Relaxed structures from a DFT study of Ta at the coincidence interface of Mo(110) with O-terminated α-quartz SiO2(0001)

They can include metastable forms and reference structures, such as a clean host or a free molecule. Learned potentials proposed many of the starting structures, and made any amorphous part.

A slab (Mo101O72Si30Ta, net moment 0.7 μB), relaxed in r2SCAN with the first 35 atoms held:
204
Lattice="-5.4572 7.7176 0 -11.8239 -5.1451 0 0 0 35.64" pbc="T T F"
Si -12.531 -2.792 15.338
Si -7.523 -2.19 15.453
Si -14.877 1.474 15.468
Si -10.098 1.715 15.466
Si -5.642 1.717 15.479
Si -8.305 5.784 15.452
O -11.284 -2.181 16.149
O -13.486 1.748 16.289
O -7.02 1.66 16.337
O -9.639 5.588 16.342
O -8.462 -3.113 16.423
O -1.855 1.932 16.425
O -6.837 -1.115 16.478
O -10.925 0.724 16.47
O -9.459 2.805 16.505
O -16.039 1.476 16.639
O -4.506 1.902 16.625
O -7.241 6.363 16.605
Mo -7.851 2.904 17.947
Mo -13.236 3.101 17.922
Mo -7.103 0.399 17.982
Mo -1.542 0.508 18.017
Mo -12.432 0.595 17.952
Mo -11.426 -2.147 18.101
Mo -5.852 -2.061 18.081
Mo -5.995 5.548 18.121
Mo -8.857 -2.112 18.238
Mo -9.684 0.322 18.194
Mo -16.141 3.01 18.227
Mo -5.123 3.145 18.238
Mo -2.332 3.076 18.17
Mo -10.656 3.222 18.189
Mo -8.697 5.745 18.187
Mo -15.092 0.411 18.263
Mo -4.177 0.569 18.258
O -13.015 -1.248 6.646
O -11.712 3.558 6.578
O -6.896 4.372 6.576
O -9.879 -0.812 6.802
O -11.399 -3.827 6.859
O -8.405 1.414 6.947
O -4.76 -1.088 7.087
O -3.072 1.166 7.134
Ta -11.289 -1.956 7.23
O -3.325 2.444 7.814
Si -14.025 -1.52 7.895
Si -9.116 0.245 7.855
Si -7.092 3.528 7.867
Si -3.784 -0.11 8.028
O -8.451 2.504 7.952
Si -11.49 4.246 7.955
O -10.313 5.494 8.043
O -5.815 2.597 8.28
Si -10.827 -4.283 8.369
O -15.422 2.108 8.473
O -7.464 -2.986 8.646
O -10.249 -2.756 8.642
O -2.546 -0.916 8.654
O -14.652 -0.312 8.724
O -12.71 -2.031 8.82
O -8.094 -0.507 8.843
O -10.357 0.759 8.766
O -10.875 3.357 9.208
O -4.613 0.499 9.263
O -7.361 4.317 9.294
O -11.953 -4.372 9.555
Si -15.173 0.955 9.609
Si -5.421 1.843 9.624
Si -7.762 -1.835 9.722
Si -7.96 5.694 9.831
Si -10.48 1.966 9.866
Si -12.523 -2.996 10.186
O -4.65 5.653 10.437
O -6.721 1.444 10.455
O -9.365 5.4 10.524
O -6.473 -1.688 10.675
O -14.163 1.576 10.697
O -4.536 2.688 10.707
O -8.957 -2.091 10.802
O -9.199 2.091 10.833
O -11.624 1.419 10.87
O -2.096 1.885 10.872
O -7.07 6.323 11.043
O -11.611 -2.07 11.102
Si -5.141 -2.05 11.474
Si -7.801 1.824 11.549
Si -12.93 1.643 11.746
Si -3.346 2.443 11.743
Si -5.619 6.098 11.664
Si -10.172 -1.977 11.832
O -16.868 2.313 12.32
O -4.852 -0.766 12.393
O -3.03 3.874 12.404
O -7.795 0.526 12.517
O -7.439 3.106 12.471
O -10.688 4.382 12.461
O -12.864 3.03 12.598
O -10.122 -0.605 12.693
O -10.153 -3.196 12.869
O -13.052 0.493 12.869
O -5.726 5.039 12.892
O -3.569 1.408 12.956
Si -10.871 -4.465 13.505
Si -8.806 -0.174 13.531
Si -11.623 3.588 13.492
Si -13.959 -0.621 13.569
Si -4.179 0.049 13.563
Si -6.638 3.915 13.599
O -8.239 -1.514 14.201
O -10.896 2.336 14.217
O -13.043 -1.736 14.252
O -3.027 -0.766 14.348
O -15.152 2.581 14.371
O -12.093 -4.114 14.504
O -5.651 2.975 14.47
O -5.347 0.391 14.637
O -14.87 0.03 14.744
O -7.7 4.511 14.686
O -8.987 0.814 14.775
O -11.929 4.539 14.756
Mo -11.515 1.795 20.225
Mo -8.725 1.765 20.245
Mo -12.398 -3.367 20.339
Mo -9.655 -3.39 20.313
Mo -13.25 -0.812 20.317
Mo -10.595 -0.781 20.329
Mo -7.818 -0.83 20.332
Mo -5.132 -0.786 20.291
Mo -14.177 1.759 20.282
Mo -6.05 1.795 20.289
Mo -3.265 1.77 20.311
Mo -9.641 4.336 20.302
Mo -12.406 4.378 20.337
Mo -6.946 4.356 20.295
Mo -4.182 4.353 20.348
Mo -5.144 6.934 20.295
Mo -2.355 -0.797 20.37
Mo -8.76 -2.07 22.545
Mo -6.011 -2.094 22.534
Mo -15.112 0.492 22.544
Mo -12.376 0.492 22.548
Mo -9.671 0.498 22.514
Mo -6.934 0.483 22.536
Mo -5.111 3.047 22.549
Mo -13.286 3.06 22.535
Mo -10.553 3.055 22.523
Mo -7.842 3.055 22.535
Mo -8.756 5.637 22.541
Mo -11.47 -2.101 22.567
Mo -4.206 0.488 22.555
Mo -1.474 0.487 22.555
Mo -16.018 3.053 22.553
Mo -2.374 3.068 22.561
Mo -6.016 5.62 22.565
Mo -12.382 -3.37 24.794
Mo -9.651 -3.38 24.784
Mo -13.297 -0.801 24.773
Mo -10.563 -0.803 24.788
Mo -7.84 -0.796 24.756
Mo -5.105 -0.798 24.769
Mo -2.378 -0.791 24.793
Mo -14.205 1.772 24.777
Mo -11.473 1.769 24.76
Mo -8.748 1.774 24.757
Mo -6.02 1.779 24.761
Mo -3.289 1.774 24.785
Mo -12.387 4.343 24.75
Mo -9.657 4.345 24.761
Mo -4.194 4.344 24.787
Mo -6.932 4.353 24.761
Mo -5.104 6.923 24.781
Mo -11.485 -2.086 27.034
Mo -8.74 -2.1 27.013
Mo -6.022 -2.081 26.999
Mo -15.112 0.486 26.99
Mo -12.391 0.491 27.006
Mo -9.667 0.477 27.019
Mo -6.926 0.487 27.004
Mo -4.207 0.503 27.015
Mo -1.46 0.49 27.039
Mo -7.835 3.049 27.008
Mo -2.358 3.046 27.043
Mo -16.041 3.074 27.04
Mo -13.287 3.05 27
Mo -10.57 3.072 27.006
Mo -5.115 3.072 26.998
Mo -8.736 5.642 27.024
Mo -6.011 5.631 27.011
Mo -9.583 -3.339 29.094
Mo -10.545 -0.769 29.085
Mo -7.797 -0.765 29.13
Mo -5.153 -0.833 29.132
Mo -2.402 -0.822 29.086
Mo -13.318 -0.7 29.107
Mo -3.362 1.75 29.098
Mo -14.166 1.759 29.134
Mo -11.471 1.818 29.134
Mo -8.749 1.771 29.134
Mo -6.004 1.771 29.138
Mo -12.398 4.349 29.139
Mo -6.93 4.301 29.138
Mo -9.655 4.351 29.132
Mo -4.233 4.364 29.135
Mo -5.083 6.822 29.106

A slab (Mo100O72Si30Ta, net moment 3.5 μB), relaxed in r2SCAN with the first 35 atoms held:
203
Lattice="-5.4572 7.7176 0 -11.8239 -5.1451 0 0 0 35.64" pbc="T T F"
Si -12.531 -2.792 15.338
Si -7.523 -2.19 15.453
Si -14.877 1.474 15.468
Si -10.098 1.715 15.466
Si -5.642 1.717 15.479
Si -8.305 5.784 15.452
O -11.284 -2.181 16.149
O -13.486 1.748 16.289
O -7.02 1.66 16.337
O -9.639 5.588 16.342
O -8.462 -3.113 16.423
O -1.855 1.932 16.425
O -6.837 -1.115 16.478
O -10.925 0.724 16.47
O -9.459 2.805 16.505
O -16.039 1.476 16.639
O -4.506 1.902 16.625
O -7.241 6.363 16.605
Mo -7.851 2.904 17.947
Mo -13.236 3.101 17.922
Mo -7.103 0.399 17.982
Mo -1.542 0.508 18.017
Mo -12.432 0.595 17.952
Mo -11.426 -2.147 18.101
Mo -5.852 -2.061 18.081
Mo -5.995 5.548 18.121
Mo -8.857 -2.112 18.238
Mo -9.684 0.322 18.194
Mo -16.141 3.01 18.227
Mo -5.123 3.145 18.238
Mo -2.332 3.076 18.17
Mo -10.656 3.222 18.189
Mo -8.697 5.745 18.187
Mo -15.092 0.411 18.263
Mo -4.177 0.569 18.258
O -3.888 0.283 6.49
O -6.859 4.258 6.543
O -13.827 -0.556 6.608
O -9.392 -0.783 6.689
O -11.232 -4.002 6.815
O -12.021 2.917 6.927
O -3.336 3.761 7.006
O -8.009 1.277 7.312
O -9.921 -3.286 7.419
O -9.959 5.658 7.542
O -5.912 -2.206 7.77
Si -3.975 -0.501 7.882
Si -8.973 0.088 7.989
O -8.261 2.531 7.993
Si -6.903 3.515 7.965
Si -13.983 -1.162 8.094
Si -11.825 3.931 8.134
Si -10.669 -4.453 8.262
O -5.565 2.689 8.345
O -15.462 1.844 8.548
O -2.563 -0.826 8.64
O -13.085 -2.361 8.652
O -10.206 0.738 8.815
O -4.871 0.249 9.015
O -13.185 4.334 8.971
O -8.111 -0.749 9.07
O -10.796 3.3 9.225
O -7.202 4.45 9.263
O -14.232 -0.261 9.404
O -11.474 -4.101 9.624
Si -5.306 1.689 9.578
Si -7.91 5.78 9.808
Si -7.825 -2.078 9.921
Si -15.125 0.99 9.876
Si -10.45 1.889 9.912
Si -12.439 -2.868 10.035
O -9.355 5.405 10.41
O -6.638 1.543 10.457
O -4.189 2.332 10.562
O -4.631 5.59 10.605
O -6.485 -1.936 10.799
O -11.575 -1.733 10.806
O -11.696 1.451 10.848
O -14.293 1.87 10.945
O -9.183 2.036 10.905
O -9.025 -2.298 10.97
O -1.72 1.793 11.105
O -7.071 6.388 11.054
Si -5.056 -2.097 11.48
Si -7.754 1.778 11.566
Si -3.104 2.328 11.739
Si -5.653 6.101 11.74
Si -10.323 -1.903 11.811
Si -12.939 1.744 11.807
O -4.792 -0.741 12.314
O -16.898 2.283 12.416
O -2.979 3.819 12.37
O -7.729 0.447 12.497
O -7.443 3.04 12.532
O -10.475 4.389 12.547
O -12.764 3.137 12.631
O -10.128 -0.534 12.663
O -10.542 -3.061 12.903
O -13.062 0.55 12.897
O -3.479 1.389 12.997
O -5.821 5.045 12.952
Si -13.954 -0.615 13.542
Si -8.8 -0.184 13.512
Si -4.158 0.046 13.539
Si -11.521 3.65 13.52
Si -10.945 -4.451 13.559
Si -6.674 3.886 13.647
O -8.307 -1.535 14.228
O -13.037 -1.719 14.264
O -3.034 -0.809 14.323
O -10.913 2.357 14.258
O -15.162 2.643 14.403
O -5.639 2.99 14.503
O -12.146 -4.182 14.612
O -5.335 0.403 14.608
O -14.885 0.047 14.709
O -8.981 0.843 14.735
O -7.734 4.464 14.744
O -11.862 4.626 14.754
Mo -11.515 1.796 20.225
Mo -8.726 1.764 20.245
Mo -12.398 -3.367 20.34
Mo -9.656 -3.391 20.313
Mo -13.249 -0.811 20.317
Mo -10.595 -0.782 20.331
Mo -7.818 -0.831 20.333
Mo -5.132 -0.786 20.291
Mo -14.177 1.759 20.282
Mo -6.051 1.795 20.288
Mo -3.264 1.77 20.312
Mo -9.642 4.336 20.303
Mo -12.406 4.378 20.336
Mo -6.947 4.356 20.295
Mo -4.182 4.352 20.349
Mo -5.144 6.934 20.294
Mo -2.355 -0.797 20.37
Mo -8.76 -2.071 22.547
Mo -6.012 -2.094 22.537
Mo -15.112 0.492 22.545
Mo -12.376 0.492 22.55
Mo -9.671 0.498 22.515
Mo -6.935 0.484 22.537
Mo -5.113 3.048 22.547
Mo -13.287 3.06 22.536
Mo -10.554 3.056 22.525
Mo -7.843 3.056 22.534
Mo -8.755 5.637 22.54
Mo -11.47 -2.101 22.569
Mo -4.207 0.488 22.553
Mo -1.471 0.485 22.555
Mo -16.018 3.053 22.554
Mo -2.374 3.067 22.565
Mo -6.015 5.62 22.563
Mo -12.379 -3.368 24.797
Mo -9.652 -3.381 24.786
Mo -13.295 -0.797 24.774
Mo -10.562 -0.802 24.79
Mo -7.843 -0.798 24.758
Mo -5.11 -0.805 24.76
Mo -2.371 -0.796 24.791
Mo -14.206 1.772 24.781
Mo -11.472 1.769 24.764
Mo -8.749 1.776 24.758
Mo -6.025 1.784 24.761
Mo -3.282 1.785 24.768
Mo -12.388 4.341 24.754
Mo -9.657 4.342 24.763
Mo -4.193 4.347 24.787
Mo -6.932 4.353 24.759
Mo -5.103 6.922 24.783
Mo -11.481 -2.08 27.035
Mo -8.743 -2.105 27.016
Mo -6.024 -2.084 27.007
Mo -15.109 0.489 26.994
Mo -12.39 0.492 27.009
Mo -9.661 0.479 27.024
Mo -6.946 0.485 27.009
Ta -4.205 0.502 27.009
Mo -1.445 0.497 27.045
Mo -16.045 3.071 27.043
Mo -13.289 3.05 27.004
Mo -10.571 3.07 27.012
Mo -7.839 3.054 27.018
Mo -5.118 3.09 27.001
Mo -8.732 5.622 27.029
Mo -6.008 5.626 27.019
Mo -2.358 3.05 27.051
Mo -9.588 -3.342 29.099
Mo -10.539 -0.77 29.09
Mo -7.799 -0.767 29.139
Mo -2.408 -0.824 29.091
Mo -13.312 -0.697 29.112
Mo -14.172 1.758 29.136
Mo -11.467 1.818 29.136
Mo -8.754 1.776 29.148
Mo -5.994 1.773 29.147
Mo -12.404 4.347 29.144
Mo -9.655 4.348 29.144
Mo -4.226 4.353 29.148
Mo -5.087 6.817 29.112
Mo -5.16 -0.842 29.166
Mo -3.353 1.801 29.15
Mo -6.932 4.298 29.158

A slab (Mo100O72Si30Ta, net moment 3.5 μB), relaxed in r2SCAN with the first 35 atoms held:
203
Lattice="-5.4572 7.7176 0 -11.8239 -5.1451 0 0 0 35.64" pbc="T T F"
Si -12.531 -2.792 15.338
Si -7.523 -2.19 15.453
Si -14.877 1.474 15.468
Si -10.098 1.715 15.466
Si -5.642 1.717 15.479
Si -8.305 5.784 15.452
O -11.284 -2.181 16.149
O -13.486 1.748 16.289
O -7.02 1.66 16.337
O -9.639 5.588 16.342
O -8.462 -3.113 16.423
O -1.855 1.932 16.425
O -6.837 -1.115 16.478
O -10.925 0.724 16.47
O -9.459 2.805 16.505
O -16.039 1.476 16.639
O -4.506 1.902 16.625
O -7.241 6.363 16.605
Mo -7.851 2.904 17.947
Mo -13.236 3.101 17.922
Mo -7.103 0.399 17.982
Mo -1.542 0.508 18.017
Mo -12.432 0.595 17.952
Mo -11.426 -2.147 18.101
Mo -5.852 -2.061 18.081
Mo -5.995 5.548 18.121
Mo -8.857 -2.112 18.238
Mo -9.684 0.322 18.194
Mo -16.141 3.01 18.227
Mo -5.123 3.145 18.238
Mo -2.332 3.076 18.17
Mo -10.656 3.222 18.189
Mo -8.697 5.745 18.187
Mo -15.092 0.411 18.263
Mo -4.177 0.569 18.258
O -3.886 0.282 6.489
O -6.859 4.26 6.543
O -13.825 -0.554 6.608
O -9.392 -0.782 6.69
O -11.232 -4.002 6.814
O -12.02 2.917 6.926
O -3.334 3.762 7.004
O -8.002 1.274 7.316
O -9.92 -3.287 7.417
O -9.958 5.657 7.543
O -5.911 -2.206 7.768
Si -3.975 -0.5 7.882
Si -8.97 0.088 7.991
O -8.259 2.531 7.99
Si -6.902 3.516 7.963
Si -13.982 -1.161 8.093
Si -11.825 3.931 8.134
Si -10.668 -4.452 8.261
O -5.564 2.691 8.344
O -15.461 1.844 8.548
O -2.563 -0.824 8.641
O -13.082 -2.359 8.65
O -10.204 0.739 8.815
O -4.871 0.251 9.014
O -13.184 4.333 8.97
O -8.111 -0.751 9.072
O -10.795 3.3 9.224
O -7.202 4.451 9.262
O -14.232 -0.262 9.404
O -11.473 -4.1 9.623
Si -5.306 1.69 9.576
Si -7.91 5.78 9.808
Si -7.825 -2.08 9.921
Si -15.124 0.99 9.876
Si -10.449 1.889 9.912
Si -12.438 -2.868 10.034
O -9.354 5.405 10.41
O -6.639 1.543 10.455
O -4.19 2.332 10.562
O -4.631 5.591 10.606
O -6.484 -1.938 10.799
O -11.574 -1.733 10.807
O -11.696 1.45 10.847
O -14.292 1.87 10.943
O -9.183 2.038 10.905
O -9.025 -2.301 10.971
O -1.72 1.794 11.103
O -7.071 6.388 11.054
Si -5.055 -2.098 11.48
Si -7.753 1.778 11.565
Si -3.104 2.328 11.738
Si -5.653 6.102 11.741
Si -10.322 -1.904 11.811
Si -12.938 1.744 11.807
O -4.792 -0.741 12.314
O -16.898 2.284 12.415
O -2.979 3.819 12.37
O -7.729 0.448 12.497
O -7.441 3.041 12.531
O -10.474 4.389 12.547
O -12.764 3.136 12.631
O -10.126 -0.534 12.662
O -10.542 -3.06 12.905
O -13.062 0.55 12.896
O -3.478 1.389 12.996
O -5.821 5.046 12.953
Si -13.954 -0.615 13.541
Si -8.799 -0.183 13.512
Si -4.158 0.045 13.539
Si -11.521 3.65 13.52
Si -10.945 -4.451 13.56
Si -6.674 3.887 13.647
O -8.306 -1.534 14.227
O -13.037 -1.719 14.263
O -3.034 -0.808 14.324
O -10.913 2.356 14.258
O -15.162 2.643 14.403
O -5.639 2.991 14.503
O -12.146 -4.182 14.612
O -5.335 0.403 14.608
O -14.885 0.048 14.709
O -8.981 0.843 14.734
O -7.734 4.464 14.744
O -11.863 4.625 14.754
Mo -11.516 1.795 20.225
Mo -8.726 1.766 20.245
Mo -12.397 -3.366 20.339
Mo -9.656 -3.39 20.313
Mo -13.25 -0.812 20.318
Mo -10.595 -0.781 20.33
Mo -7.819 -0.83 20.333
Mo -5.132 -0.786 20.29
Mo -14.177 1.759 20.283
Mo -6.05 1.795 20.288
Mo -3.264 1.769 20.311
Mo -9.642 4.335 20.303
Mo -12.406 4.379 20.337
Mo -6.946 4.356 20.295
Mo -4.182 4.353 20.348
Mo -5.145 6.934 20.295
Mo -2.355 -0.797 20.371
Mo -8.761 -2.07 22.547
Mo -6.013 -2.092 22.534
Mo -15.112 0.492 22.545
Mo -12.376 0.493 22.55
Mo -9.672 0.499 22.516
Mo -6.935 0.484 22.535
Mo -5.109 3.047 22.548
Mo -13.287 3.06 22.537
Mo -10.554 3.055 22.526
Mo -7.84 3.054 22.533
Mo -8.756 5.638 22.539
Mo -11.47 -2.101 22.57
Mo -4.208 0.49 22.553
Mo -1.473 0.487 22.558
Mo -16.018 3.053 22.555
Mo -2.373 3.068 22.562
Mo -6.014 5.618 22.563
Mo -9.663 4.336 24.75
Mo -12.38 -3.366 24.798
Mo -9.65 -3.379 24.787
Mo -13.299 -0.801 24.776
Mo -10.562 -0.802 24.792
Mo -7.842 -0.794 24.757
Mo -5.111 -0.793 24.769
Mo -2.372 -0.782 24.774
Mo -14.206 1.771 24.781
Mo -11.476 1.766 24.764
Mo -8.749 1.771 24.759
Mo -6.021 1.78 24.759
Mo -3.288 1.777 24.785
Mo -12.391 4.342 24.752
Mo -6.927 4.35 24.759
Mo -4.191 4.341 24.787
Mo -5.1 6.925 24.782
Mo -11.485 -2.086 27.036
Mo -8.735 -2.098 27.019
Mo -6.038 -2.084 27.003
Mo -15.117 0.485 26.995
Mo -12.392 0.49 27.01
Mo -9.668 0.474 27.025
Mo -6.93 0.493 27.013
Mo -4.211 0.522 27.018
Mo -1.461 0.49 27.049
Mo -13.29 3.046 27.004
Mo -7.832 3.032 27.013
Mo -2.357 3.05 27.048
Mo -16.039 3.08 27.045
Mo -10.572 3.069 27.016
Mo -5.11 3.066 27.005
Ta -8.737 5.641 27.014
Mo -5.992 5.633 27.012
Mo -9.579 -3.339 29.1
Mo -10.542 -0.769 29.09
Mo -7.8 -0.761 29.143
Mo -5.145 -0.831 29.131
Mo -2.378 -0.789 29.13
Mo -13.322 -0.701 29.111
Mo -14.17 1.759 29.137
Mo -11.474 1.815 29.141
Mo -8.752 1.772 29.146
Mo -3.354 1.75 29.112
Mo -12.398 4.348 29.148
Mo -6.93 4.304 29.139
Mo -4.23 4.36 29.146
Mo -5.086 6.831 29.115
Mo -6.003 1.771 29.155
Mo -9.664 4.337 29.171

A slab (Mo100O72Si30Ta, net moment 3.5 μB), relaxed in r2SCAN with the first 35 atoms held:
203
Lattice="-5.4572 7.7176 0 -11.8239 -5.1451 0 0 0 35.64" pbc="T T F"
Si -12.531 -2.792 15.338
Si -7.523 -2.19 15.453
Si -14.877 1.474 15.468
Si -10.098 1.715 15.466
Si -5.642 1.717 15.479
Si -8.305 5.784 15.452
O -11.284 -2.181 16.149
O -13.486 1.748 16.289
O -7.02 1.66 16.337
O -9.639 5.588 16.342
O -8.462 -3.113 16.423
O -1.855 1.932 16.425
O -6.837 -1.115 16.478
O -10.925 0.724 16.47
O -9.459 2.805 16.505
O -16.039 1.476 16.639
O -4.506 1.902 16.625
O -7.241 6.363 16.605
Mo -7.851 2.904 17.947
Mo -13.236 3.101 17.922
Mo -7.103 0.399 17.982
Mo -1.542 0.508 18.017
Mo -12.432 0.595 17.952
Mo -11.426 -2.147 18.101
Mo -5.852 -2.061 18.081
Mo -5.995 5.548 18.121
Mo -8.857 -2.112 18.238
Mo -9.684 0.322 18.194
Mo -16.141 3.01 18.227
Mo -5.123 3.145 18.238
Mo -2.332 3.076 18.17
Mo -10.656 3.222 18.189
Mo -8.697 5.745 18.187
Mo -15.092 0.411 18.263
Mo -4.177 0.569 18.258
O -3.886 0.285 6.49
O -6.86 4.26 6.544
O -13.827 -0.553 6.609
O -9.392 -0.782 6.689
O -11.233 -4.003 6.814
O -12.021 2.919 6.925
O -3.336 3.763 7.006
O -8.007 1.276 7.314
O -9.923 -3.286 7.417
O -9.959 5.659 7.541
O -5.912 -2.204 7.77
Si -3.975 -0.5 7.882
Si -8.973 0.088 7.99
O -8.261 2.532 7.992
Si -6.904 3.516 7.964
Si -13.983 -1.16 8.094
Si -11.825 3.932 8.133
Si -10.669 -4.452 8.261
O -5.565 2.691 8.345
O -15.461 1.845 8.549
O -2.564 -0.825 8.641
O -13.084 -2.359 8.651
O -10.207 0.739 8.815
O -4.871 0.251 9.014
O -13.185 4.334 8.97
O -8.113 -0.749 9.072
O -10.796 3.3 9.224
O -7.204 4.45 9.263
O -14.233 -0.261 9.405
O -11.474 -4.1 9.623
Si -5.306 1.69 9.576
Si -7.912 5.78 9.809
Si -7.826 -2.079 9.921
Si -15.126 0.99 9.876
Si -10.45 1.889 9.911
Si -12.439 -2.867 10.035
O -9.356 5.405 10.41
O -6.639 1.544 10.457
O -4.19 2.334 10.562
O -4.633 5.591 10.605
O -6.486 -1.937 10.799
O -11.575 -1.732 10.807
O -11.697 1.452 10.848
O -14.294 1.87 10.945
O -9.183 2.037 10.904
O -9.026 -2.3 10.971
O -1.721 1.794 11.104
O -7.073 6.387 11.055
Si -5.057 -2.098 11.48
Si -7.754 1.779 11.565
Si -3.105 2.328 11.738
Si -5.654 6.102 11.741
Si -10.323 -1.903 11.811
Si -12.939 1.744 11.808
O -4.794 -0.742 12.316
O -16.899 2.284 12.415
O -2.98 3.818 12.371
O -7.729 0.448 12.497
O -7.444 3.041 12.532
O -10.476 4.387 12.546
O -12.765 3.136 12.633
O -10.127 -0.534 12.662
O -10.543 -3.061 12.904
O -13.062 0.549 12.896
O -3.479 1.388 12.995
O -5.821 5.045 12.953
Si -13.954 -0.615 13.542
Si -8.8 -0.183 13.512
Si -4.159 0.045 13.539
Si -11.522 3.65 13.52
Si -10.945 -4.451 13.559
Si -6.674 3.887 13.647
O -8.306 -1.534 14.227
O -13.037 -1.719 14.263
O -3.034 -0.809 14.323
O -10.914 2.356 14.259
O -15.162 2.643 14.402
O -5.64 2.99 14.502
O -12.146 -4.182 14.613
O -5.335 0.403 14.608
O -14.885 0.047 14.709
O -8.981 0.843 14.735
O -7.734 4.464 14.744
O -11.862 4.626 14.754
Mo -11.516 1.794 20.224
Mo -8.725 1.764 20.244
Mo -12.398 -3.368 20.341
Mo -9.656 -3.391 20.313
Mo -13.25 -0.813 20.319
Mo -10.595 -0.781 20.329
Mo -7.818 -0.831 20.333
Mo -5.13 -0.786 20.293
Mo -14.177 1.759 20.282
Mo -6.051 1.795 20.288
Mo -3.266 1.77 20.311
Mo -9.643 4.333 20.301
Mo -12.406 4.379 20.337
Mo -6.947 4.357 20.299
Mo -4.183 4.353 20.348
Mo -5.145 6.934 20.295
Mo -2.356 -0.797 20.372
Mo -8.761 -2.071 22.546
Mo -6.009 -2.095 22.535
Mo -15.114 0.492 22.544
Mo -12.374 0.491 22.546
Mo -9.671 0.497 22.515
Mo -6.933 0.482 22.537
Mo -13.287 3.059 22.534
Mo -10.551 3.057 22.526
Mo -7.842 3.055 22.536
Mo -11.47 -2.103 22.569
Mo -4.21 0.49 22.554
Mo -1.474 0.487 22.554
Mo -5.112 3.046 22.551
Mo -16.017 3.051 22.553
Mo -2.376 3.068 22.561
Mo -8.754 5.641 22.55
Mo -6.015 5.617 22.562
Mo -12.381 -3.367 24.79
Mo -9.646 -3.38 24.781
Mo -13.299 -0.799 24.77
Mo -10.561 -0.801 24.787
Mo -7.838 -0.798 24.757
Mo -5.11 -0.801 24.772
Mo -2.386 -0.805 24.779
Mo -14.202 1.768 24.773
Mo -11.476 1.766 24.761
Mo -8.745 1.772 24.76
Mo -6.022 1.779 24.763
Mo -3.289 1.772 24.791
Mo -12.386 4.341 24.751
Mo -9.66 4.338 24.764
Mo -6.933 4.349 24.762
Mo -4.199 4.345 24.785
Mo -5.11 6.924 24.787
Mo -11.481 -2.081 27.027
Mo -8.734 -2.098 27.015
Mo -6.025 -2.089 27.002
Mo -15.111 0.48 26.993
Mo -12.39 0.494 27.008
Mo -9.666 0.475 27.02
Mo -6.924 0.486 27.009
Mo -4.213 0.494 27.02
Mo -13.29 3.045 27
Mo -7.84 3.043 27.012
Mo -16 3.071 27.031
Mo -10.57 3.07 27.009
Mo -5.123 3.074 27.006
Mo -2.375 3.084 27.037
Mo -8.735 5.642 27.035
Mo -6.016 5.618 27.017
Ta -1.447 0.513 27.093
Mo -9.583 -3.338 29.099
Mo -10.542 -0.773 29.085
Mo -7.798 -0.772 29.134
Mo -5.153 -0.841 29.14
Mo -13.319 -0.701 29.116
Mo -3.372 1.743 29.102
Mo -14.163 1.75 29.146
Mo -11.478 1.809 29.137
Mo -8.75 1.766 29.137
Mo -6.012 1.768 29.15
Mo -12.405 4.345 29.143
Mo -9.665 4.335 29.139
Mo -5.087 6.806 29.107
Mo -2.436 -0.871 29.159
Mo -6.939 4.297 29.151
Mo -4.234 4.358 29.155
